Relaxed structures from a DFT study of gaseous SnCl4(OH2); name: aquatetrachlorotin

They can include metastable forms and fragments. An ion may have rearranged or come apart. Learned potentials proposed many of the starting structures.

The neutral form of SnCl4(OH2) (4 Cl, 2 H, 1 O and 1 Sn atoms, singlet), relaxed in ωB97X-D3(BJ):
8
pbc="F F F"
Sn 0.626 -0.282 -0.57
Cl 2.544 -0.86 -1.709
Cl -1.009 -0.931 -2.02
Cl 0.889 -1.559 1.328
Cl 0.953 1.988 -0.352
O -1.352 0.382 0.765
H -1.333 -0.068 1.618
H -1.318 1.33 0.94

The cation of SnCl4(OH2) (4 Cl, 2 H, 1 O and 1 Sn atoms, charge +1, doublet), relaxed in ωB97X-D3(BJ):
8
pbc="F F F"
Sn 0.44 -0.081 -0.532
Cl 2.504 -1.122 -1.378
Cl -1.106 -1.033 -1.854
Cl 1.506 -1.432 1.054
Cl 0.991 2.095 -0.592
O -1.129 0.36 0.987
H -2.016 -0.02 0.913
H -1.19 1.232 1.402

The anion of SnCl4(OH2) (4 Cl, 2 H, 1 O and 1 Sn atoms, charge -1, doublet), relaxed in ωB97X-D3(BJ):
8
pbc="F F F"
Sn 0.346 -1.243 -0.709
Cl 2.628 -1.813 -1.029
Cl -0.625 -2.206 -2.773
Cl 0.35 -0.974 1.792
Cl 0.397 1.067 -1.331
O -1.281 1.983 1.533
H -0.903 1.162 1.876
H -0.912 2.025 0.642

The neutral form of SnCl3(OH2) (3 Cl, 2 H, 1 O and 1 Sn atoms, doublet), relaxed in ωB97X-D3(BJ):
7
pbc="F F F"
Sn -0.389 -0.993 -0.209
Cl -1.592 -3.001 -0.111
Cl -2.025 0.674 -0.246
Cl 0.642 -0.822 1.88
O 1.176 1.103 -0.702
H 0.542 1.829 -0.745
H 1.646 1.21 0.134

The cation of SnCl3(OH2) (3 Cl, 2 H, 1 O and 1 Sn atoms, charge +1, singlet), relaxed in ωB97X-D3(BJ):
7
pbc="F F F"
Sn -0.67 -0.525 0.403
Cl -0.688 -2.228 -1.045
Cl -2.425 0.856 0.352
Cl 0.43 -0.771 2.337
O 0.836 0.711 -0.525
H 0.888 0.941 -1.464
H 1.629 1.016 -0.059

The anion of SnCl3(OH2) (3 Cl, 2 H, 1 O and 1 Sn atoms, charge -1, singlet), relaxed in ωB97X-D3(BJ):
7
pbc="F F F"
Sn -0.383 -1.586 -0.636
Cl -2.082 -2.863 0.561
Cl -1.686 0.505 -0.734
Cl 0.905 -0.956 1.371
O 1.344 1.91 -0.323
H 0.411 1.795 -0.549
H 1.491 1.194 0.31
